Relaxed structures from a DFT study of P on Sc's site in ScAl7N8 (Cm)

They can include metastable forms and reference structures, such as a clean host or a free molecule. Learned potentials proposed many of the starting structures, and made any amorphous part.

A periodic cell (Al28N32PSc3, charge +1, net moment 1 μB), relaxed in HSE06:
64
Lattice="-5.0116 6.3218 5.4805 5.0116 6.3218 -5.4805 -5.0257 6.3218 -5.484" pbc="T T T"
Al 0.048 11.086 -8.179
N -0.632 9.521 -7.443
Al -2.519 9.493 -7.338
Al -2.454 12.643 -7.298
N -0.531 12.643 -7.281
Al -2.518 15.794 -7.336
Al 0.017 6.323 -5.467
Al -4.967 9.44 -5.494
N 2.091 9.436 -5.463
N -3.036 9.469 -5.471
Sc -0.001 9.464 -5.496
Sc -5.053 12.643 -5.452
N -2.986 12.643 -5.482
Al -4.968 15.846 -5.497
N -3.038 15.818 -5.471
P -4.919 6.323 -5.365
N -3.193 6.321 -5.383
N -5.483 7.735 -4.56
Al 2.554 7.852 -4.562
N -5.482 17.553 -4.566
N -0.628 7.798 -4.51
Al -2.494 7.918 -4.496
N -5.598 10.904 -4.509
Al -2.474 11.079 -4.54
N -0.58 11.129 -4.518
Al -2.474 14.208 -4.541
N -5.597 14.383 -4.509
N 1.96 4.765 -2.754
N 1.959 7.879 -2.753
N -3.072 4.726 -2.695
Al 0.034 4.766 -2.744
Al -4.963 7.877 -2.699
N -3.072 7.916 -2.694
Al 0.033 7.878 -2.744
Al -5.003 11.028 -2.738
N -3.097 11.047 -2.728
Al 0.021 11.08 -2.742
N -3.097 14.239 -2.729
Al -5.004 14.257 -2.738
N -5.642 9.443 -1.962
N -0.657 12.64 -2.017
N -0.597 6.322 -1.914
Al -2.508 12.642 -1.855
Al -2.431 3.141 -1.818
N -0.517 3.157 -1.833
Al -2.483 6.321 -1.818
Al -2.431 9.501 -1.818
N -0.517 9.484 -1.834
Al -7.531 12.644 -1.834
N -5.61 12.643 -1.815
Al -4.973 6.321 0.044
N -3.003 6.321 0.037
Sc -5.012 9.501 -0.015
N -2.92 9.53 0.018
N -3.073 12.642 -0.012
Al -2.455 11.114 0.917
Al -2.459 4.701 0.953
N -5.592 7.836 0.962
Al -2.459 7.942 0.952
Al -7.505 11.047 0.984
N -5.638 11.168 0.97
Al -4.991 7.882 2.738
N -3.08 4.748 2.765
N -3.08 7.894 2.764

A periodic cell (Al28N32PSc3, charge +2), relaxed in DD-RSH-CAM:
64
Lattice="-5.0116 6.3218 5.4805 5.0116 6.3218 -5.4805 -5.0257 6.3218 -5.484" pbc="T T T"
Al 0.045 11.107 -8.218
N -0.615 9.541 -7.461
Al -2.502 9.507 -7.349
Al -2.456 12.643 -7.302
N -0.531 12.643 -7.281
Al -2.502 15.78 -7.349
P -4.967 6.322 -5.477
N -3.278 6.321 -5.481
Al -0.004 6.322 -5.47
N 1.907 6.321 -5.469
N 2.066 9.448 -5.471
Al -4.956 9.463 -5.51
N -3.025 9.49 -5.477
Sc -0.03 9.5 -5.484
N -2.979 12.643 -5.48
Al -4.956 15.823 -5.51
N -3.025 15.797 -5.478
N -5.5 7.697 -4.675
N -5.499 17.59 -4.675
Al 2.525 7.861 -4.576
N -0.65 7.803 -4.533
Al -2.517 7.918 -4.528
N -5.587 10.902 -4.503
Al -2.47 11.097 -4.521
Al -2.47 14.189 -4.521
N -5.587 14.385 -4.503
N -0.577 11.171 -4.423
Al 0.022 4.776 -2.763
N 1.955 4.765 -2.766
Al 0.022 7.867 -2.763
N 1.955 7.877 -2.766
N -3.084 4.732 -2.729
Al -4.967 7.857 -2.737
N -3.083 7.911 -2.728
Al -4.987 11.024 -2.735
Al 0.059 11.05 -2.679
N -3.058 11.072 -2.699
N -3.058 14.215 -2.699
Al -4.987 14.263 -2.735
N -5.627 9.423 -1.98
N -0.606 6.322 -1.93
Al -7.499 12.643 -1.869
Al -2.438 3.159 -1.821
N -0.52 3.174 -1.831
Al -2.49 6.321 -1.838
Al -2.438 9.483 -1.821
N -0.52 9.469 -1.831
N -5.595 12.643 -1.826
Al -2.534 12.643 -1.778
N -0.501 12.643 -1.578
N -2.996 6.321 0.029
Sc -0.027 6.321 0.019
Sc -5.042 9.464 -0.004
N -2.946 9.517 0.01
Al -4.962 6.322 0.068
Al -2.451 4.699 0.947
Al -2.451 7.944 0.947
Al -2.486 11.104 0.905
N -5.661 11.162 0.947
Al -7.528 11.047 0.952
N -5.588 7.794 1.058
N -3.068 4.744 2.765
Al -4.953 7.915 2.802
N -3.068 7.898 2.765

A periodic cell (Al28N32PSc3, charge +1, net moment 1 μB), relaxed in DD-RSH-CAM:
64
Lattice="-5.0116 6.3218 5.4805 5.0116 6.3218 -5.4805 -5.0257 6.3218 -5.484" pbc="T T T"
Al 0.037 11.107 -8.245
N -0.611 9.538 -7.468
Al -2.498 9.49 -7.342
Al -2.444 12.643 -7.292
N -0.52 12.644 -7.279
Al -0.06 6.322 -5.465
N 1.875 6.321 -5.466
Al -4.958 9.432 -5.493
N -3.012 9.478 -5.47
Sc -0.01 9.525 -5.493
N 2.066 9.469 -5.482
N -2.97 12.643 -5.471
N -3.012 15.809 -5.47
Al -4.958 15.855 -5.494
N -5.603 7.721 -4.654
N -5.602 17.565 -4.654
Al 2.468 7.87 -4.566
Al -2.421 7.892 -4.542
N -0.54 7.86 -4.497
N -5.582 10.899 -4.518
Al -2.463 11.086 -4.52
Al -2.463 14.201 -4.52
N -5.582 14.389 -4.518
N -0.572 11.18 -4.425
Al -4.975 7.858 -2.764
Al -4.974 11.014 -2.754
Al -4.974 14.271 -2.754
N -3.078 4.733 -2.747
Al 0.048 4.76 -2.734
N 1.96 4.762 -2.731
N -3.078 7.909 -2.747
Al 0.047 7.883 -2.734
N 1.96 7.88 -2.732
N -3.063 11.051 -2.712
Al 0.046 11.075 -2.67
N -3.062 14.236 -2.712
N -5.624 9.427 -1.987
Al -2.491 6.321 -1.854
N -0.603 6.322 -1.924
Al -7.511 9.475 -1.862
N -5.508 12.643 -1.887
Al -2.431 3.168 -1.831
N -0.513 3.161 -1.816
Al -2.432 9.474 -1.831
N -0.514 9.483 -1.816
Al -7.417 12.643 -1.84
Al -2.595 12.643 -1.789
N -0.627 12.643 -1.624
N -2.986 6.321 0.022
Sc -0.02 6.322 0.021
Sc -5.022 9.44 -0.013
N -2.946 9.496 -0.001
N -7.724 12.643 -0.006
P -0.049 12.643 -0.008
Al -4.951 6.321 0.065
Al -7.432 11.073 0.939
Al -2.543 11.094 0.915
Al -2.446 4.703 0.953
Al -2.446 7.94 0.953
N -5.552 11.105 0.983
N -5.583 7.785 1.055
N -3.069 4.759 2.767
Al -4.965 7.89 2.81
N -3.069 7.884 2.767

A periodic cell (Al28N32PSc3), relaxed in DD-RSH-CAM:
64
Lattice="-5.0116 6.3218 5.4805 5.0116 6.3218 -5.4805 -5.0257 6.3218 -5.484" pbc="T T T"
Al 0.017 11.105 -8.269
N -0.618 9.53 -7.478
Al -2.502 9.479 -7.334
Al -2.442 12.643 -7.283
N -0.52 12.643 -7.278
Al -0.236 6.321 -5.46
N 1.794 6.322 -5.469
P 4.971 6.322 -5.478
Al -4.983 9.397 -5.481
N -3.021 9.457 -5.466
Sc -0.003 9.547 -5.499
N 2.058 9.482 -5.488
N -2.98 12.643 -5.465
N -3.021 15.829 -5.466
Al -4.983 15.889 -5.481
N -5.679 7.731 -4.638
Al -2.366 7.878 -4.552
Al 2.411 7.857 -4.57
N -5.679 17.556 -4.638
N -5.589 10.884 -4.532
Al -2.467 11.077 -4.523
Al -2.467 14.21 -4.523
N -5.589 14.402 -4.532
N -0.474 7.941 -4.441
N -0.579 11.19 -4.423
N -3.083 4.743 -2.764
Al -4.994 7.859 -2.789
N -3.083 7.9 -2.764
Al -4.96 11.008 -2.78
Al -4.96 14.278 -2.78
Al 0.064 4.741 -2.7
N 1.964 4.759 -2.705
Al 0.065 7.902 -2.7
N 1.964 7.883 -2.705
N -3.058 11.033 -2.723
Al 0.027 11.096 -2.656
N -3.058 14.253 -2.723
N -5.63 9.435 -1.997
N -5.456 12.643 -2.005
Al -2.496 6.321 -1.86
N -0.606 6.321 -1.917
Al -7.514 9.486 -1.853
N -0.52 3.145 -1.801
Al -2.435 3.174 -1.833
Al -2.435 9.469 -1.833
N -0.52 9.498 -1.801
Al -7.366 12.643 -1.848
Al -2.644 12.643 -1.776
N -0.69 12.643 -1.631
N -2.994 6.321 0.021
Sc -0.03 6.321 0.034
Sc -5.015 9.418 -0.018
N -2.954 9.483 -0.008
N -7.224 12.643 -0.029
Al -4.958 6.321 0.065
Al -7.378 11.087 0.929
Al -2.601 11.108 0.91
Al -2.45 4.702 0.952
Al -2.45 7.941 0.952
N -5.486 11.024 1.039
N -5.59 7.775 1.057
N -3.077 4.766 2.768
Al -4.985 7.869 2.824
N -3.076 7.877 2.768

A periodic cell (Al28N32PSc3, charge +1, net moment 1 μB), relaxed in DD-RSH-CAM:
64
Lattice="-5.0116 6.3218 5.4805 5.0116 6.3218 -5.4805 -5.0257 6.3218 -5.484" pbc="T T T"
Al 0.05 11.089 -8.178
N -0.632 9.522 -7.446
Al -2.518 9.495 -7.338
Al -2.449 12.643 -7.296
N -0.528 12.643 -7.276
Al -2.518 15.792 -7.338
Al 0.015 6.32 -5.464
Al -4.966 9.437 -5.494
N 2.092 9.436 -5.463
N -3.037 9.47 -5.47
Sc -0.002 9.465 -5.498
N -2.978 12.643 -5.479
N -3.035 15.815 -5.471
Al -4.965 15.851 -5.495
P -4.924 6.323 -5.372
N -3.197 6.322 -5.381
N -5.479 7.732 -4.558
Al 2.559 7.853 -4.562
N -5.481 17.557 -4.562
N -0.628 7.796 -4.51
Al -2.494 7.917 -4.492
N -5.596 10.904 -4.511
Al -2.47 11.079 -4.535
N -0.578 11.129 -4.517
Al -2.47 14.206 -4.534
N -5.596 14.384 -4.512
N 1.956 4.767 -2.754
N 1.955 7.876 -2.754
N -3.072 4.725 -2.691
Al 0.03 4.766 -2.746
Al -4.962 7.877 -2.696
N -3.072 7.918 -2.692
Al 0.029 7.875 -2.745
Al -5.007 11.025 -2.741
N -3.102 11.045 -2.727
Al 0.02 11.081 -2.742
N -3.102 14.242 -2.725
Al -5.006 14.262 -2.743
N -5.644 9.444 -1.963
N -0.671 12.642 -2.032
N -0.6 6.32 -1.92
Al -2.519 12.643 -1.854
Al -2.427 3.142 -1.818
N -0.515 3.158 -1.832
Al -2.483 6.322 -1.821
Al -2.428 9.501 -1.819
N -0.515 9.484 -1.833
Al -7.531 12.643 -1.841
N -5.611 12.644 -1.816
Al -4.974 6.321 0.05
N -3.001 6.321 0.035
Sc -0.022 6.322 0.025
Sc -5.011 9.5 -0.016
N -2.917 9.527 0.017
N -3.074 12.645 -0.006
Al -2.454 11.113 0.916
Al -2.455 4.7 0.952
N -5.59 7.835 0.964
Al -2.454 7.941 0.953
Al -7.508 11.048 0.988
N -5.641 11.167 0.971
Al -4.991 7.882 2.74
N -3.081 4.745 2.763
N -3.08 7.897 2.764
